Relaxed structures: I4/mmm In(101) on P6/mmm ScB2(11-20)

10 cells of In(101) on 5 of ScB2(11-20), with [12-1] along [1-10-2]; the film is strained by +1.7% and −0.9% in the plane and −0.5% along its normal. The learned potential PET-MAD placed the film on the substrate, for up to three pairs of terminations. DFT then relaxed up to 6 Å on each side of the interface, with the rest of the substrate held and the rest of the film rigid, and the same atoms of each slab alone.

The interface (B80In50Sc40), relaxed in r2SCAN+rVV10:
170
Lattice="-7.0591 5.4444 0 -3.5295 -10.8887 0 0 0 38.4" pbc="T T F"
Sc -3.526 -8.169 7.199
Sc -7.056 -2.724 7.199
Sc -3.526 -2.724 7.199
Sc -7.056 2.72 7.199
Sc -3.526 2.72 7.199
B -8.822 -6.255 7.433
B -5.292 -6.255 7.433
B -8.823 -4.637 7.431
B -5.294 -4.637 7.431
B -1.764 -4.637 7.431
B -8.822 -0.811 7.433
B -5.292 -0.811 7.433
B -1.763 -0.811 7.433
B -5.294 0.807 7.431
B -1.764 0.807 7.431
B -5.295 -9.05 8.805
B -5.294 -7.285 8.803
B -8.825 -3.606 8.805
B -5.295 -3.606 8.805
B -1.766 -3.606 8.805
B -8.823 -1.84 8.803
B -5.294 -1.84 8.803
B -1.764 -1.84 8.803
B -5.295 1.838 8.805
B -5.294 3.604 8.803
Sc -10.588 -5.444 8.876
Sc -7.058 -5.444 8.876
Sc -3.528 -5.444 8.876
Sc -7.058 0.001 8.876
Sc -3.528 0.001 8.876
Sc -7.058 -8.165 10.38
Sc -3.529 -8.165 10.38
B -8.823 -6.355 10.401
B -5.294 -6.355 10.401
B -8.824 -4.535 10.4
B -5.295 -4.535 10.4
B -1.765 -4.535 10.4
Sc -7.058 -2.721 10.38
Sc -3.529 -2.721 10.38
B -8.823 -0.91 10.401
B -5.294 -0.91 10.401
B -1.764 -0.91 10.401
B -5.295 0.91 10.4
B -1.765 0.91 10.4
Sc -7.058 2.724 10.38
B -5.294 -9.074 11.95
B -5.294 -7.259 11.95
Sc -7.059 -5.444 11.95
Sc -3.53 -5.444 11.95
B -8.824 -3.63 11.95
B -5.294 -3.63 11.95
B -1.765 -3.63 11.95
B -8.824 -1.815 11.95
B -5.294 -1.815 11.95
B -1.765 -1.815 11.95
Sc -7.059 0 11.95
Sc -3.53 0 11.95
Sc 0 0 11.95
B -5.294 1.815 11.95
B -5.294 3.63 11.95
Sc -3.53 -8.167 13.53
B -8.823 -6.348 13.516
B -5.295 -6.348 13.517
B -8.825 -4.541 13.516
B -5.297 -4.542 13.517
B -1.767 -4.541 13.515
Sc -7.06 -2.722 13.53
Sc -3.531 -2.723 13.53
B -8.825 -0.904 13.516
B -5.295 -0.904 13.515
B -1.764 -0.904 13.514
B -5.296 0.904 13.515
B -1.765 0.904 13.515
Sc -7.059 2.722 13.53
Sc -3.529 2.722 13.531
B -5.293 -9.075 15.077
B -5.295 -7.257 15.079
Sc -7.06 -5.444 15.094
Sc -3.533 -5.444 15.091
B -8.825 -3.632 15.077
B -5.297 -3.631 15.079
B -1.767 -3.631 15.075
B -8.828 -1.814 15.077
B -5.296 -1.815 15.076
B -1.765 -1.814 15.075
Sc -7.062 0 15.087
Sc -3.529 -0.001 15.084
B -5.294 1.814 15.076
B -5.294 3.631 15.078
Sc -7.058 5.444 15.088
Sc -7.058 -8.165 16.64
Sc -3.531 -8.167 16.641
Sc -7.062 -2.723 16.641
Sc -3.532 -2.72 16.638
Sc -7.059 2.719 16.641
B -8.822 -6.334 16.665
B -5.292 -6.33 16.67
B -8.827 -4.558 16.665
B -5.3 -4.555 16.668
B -1.771 -4.556 16.659
B -8.828 -0.886 16.659
B -5.295 -0.887 16.654
B -1.764 -0.887 16.656
B -5.299 0.885 16.654
B -1.764 0.887 16.656
B -5.296 -9.03 18.09
B -5.293 -7.313 18.098
B -8.832 -3.577 18.095
B -5.287 -3.573 18.101
B -1.762 -3.58 18.096
B -8.823 -1.862 18.093
B -5.301 -1.856 18.093
B -1.769 -1.862 18.09
B -5.289 1.855 18.088
B -5.301 3.571 18.096
Sc -7.077 0 18.249
Sc -3.519 0.001 18.243
Sc -10.58 -5.449 18.279
Sc -7.071 -5.441 18.29
Sc -3.535 -5.441 18.281
In -3.546 -8.15 19.757
In -7.068 -8.146 19.764
In -7.061 -2.713 19.766
In -3.516 -2.721 19.753
In -7.062 2.702 19.769
In -5.284 0.018 20.629
In -1.831 0.054 20.717
In -8.826 -5.391 20.826
In -5.346 -5.389 20.785
In -8.817 -0.127 20.785
In -4.26 -2.894 22.705
In -6.279 3.241 22.74
In -3.448 -8.985 22.787
In -6.665 -8.36 22.832
In -7.454 -2.232 22.872
In -3.954 -6.093 23.381
In -7.165 -5.277 23.422
In -1.403 -4.236 23.411
In -1.99 -0.865 23.465
In -5.255 0.168 23.488
In -4.458 -8.202 25.933
In -7.635 -7.113 25.933
In -1.988 -6.024 25.933
In -5.164 -4.935 25.933
In -8.341 -3.846 25.933
In -2.694 -2.757 25.933
In -5.87 -1.668 25.933
In -0.223 -0.58 25.933
In -3.4 0.509 25.933
In -6.576 1.598 25.933
In -2.594 -7.853 28.546
In -5.771 -6.764 28.546
In -8.947 -5.675 28.546
In -3.3 -4.586 28.546
In -6.477 -3.497 28.546
In -0.829 -2.408 28.546
In -4.006 -1.319 28.546
In -7.183 -0.23 28.546
In -1.535 0.858 28.546
In -4.712 1.947 28.546
In -3.196 -9.669 31.243
In -6.373 -8.581 31.243
In -3.902 -6.403 31.243
In -7.078 -5.314 31.243
In -1.431 -4.225 31.243
In -4.608 -3.136 31.243
In -7.784 -2.047 31.243
In -2.137 -0.958 31.243
In -5.314 0.13 31.243
In -6.02 3.397 31.243

The strained slab of I4/mmm In(101) alone (In50), relaxed in r2SCAN+rVV10:
50
Lattice="-7.0591 5.4444 0 -3.5295 -10.8887 0 0 0 24" pbc="T T F"
In -2.597 -7.592 6.579
In -5.772 -6.504 6.577
In -8.948 -5.416 6.577
In -3.303 -4.325 6.578
In -6.48 -3.237 6.578
In -0.83 -2.149 6.577
In -4.008 -1.06 6.576
In -7.185 0.03 6.578
In -1.535 1.117 6.576
In -4.712 2.206 6.577
In -3.206 -9.57 9.285
In -6.382 -8.481 9.284
In -3.913 -6.302 9.285
In -7.089 -5.214 9.285
In -1.442 -4.124 9.285
In -4.62 -3.036 9.285
In -7.795 -1.947 9.285
In -2.148 -0.859 9.284
In -5.324 0.231 9.284
In -6.029 3.496 9.284
In -4.478 -8.11 11.988
In -7.655 -7.021 11.988
In -2.007 -5.932 11.988
In -5.184 -4.843 11.988
In -8.361 -3.754 11.988
In -2.713 -2.665 11.988
In -5.89 -1.577 11.988
In -0.243 -0.488 11.988
In -3.419 0.601 11.988
In -6.596 1.69 11.988
In -2.614 -7.761 14.601
In -5.79 -6.672 14.601
In -8.967 -5.583 14.601
In -3.32 -4.494 14.601
In -6.496 -3.405 14.601
In -0.849 -2.316 14.601
In -4.026 -1.227 14.601
In -7.202 -0.139 14.601
In -1.555 0.95 14.601
In -4.732 2.039 14.601
In -3.216 -9.578 17.298
In -6.392 -8.489 17.298
In -3.921 -6.311 17.298
In -7.098 -5.222 17.298
In -1.451 -4.133 17.298
In -4.627 -3.044 17.298
In -7.804 -1.955 17.298
In -2.157 -0.867 17.298
In -5.333 0.222 17.298
In -6.039 3.489 17.298
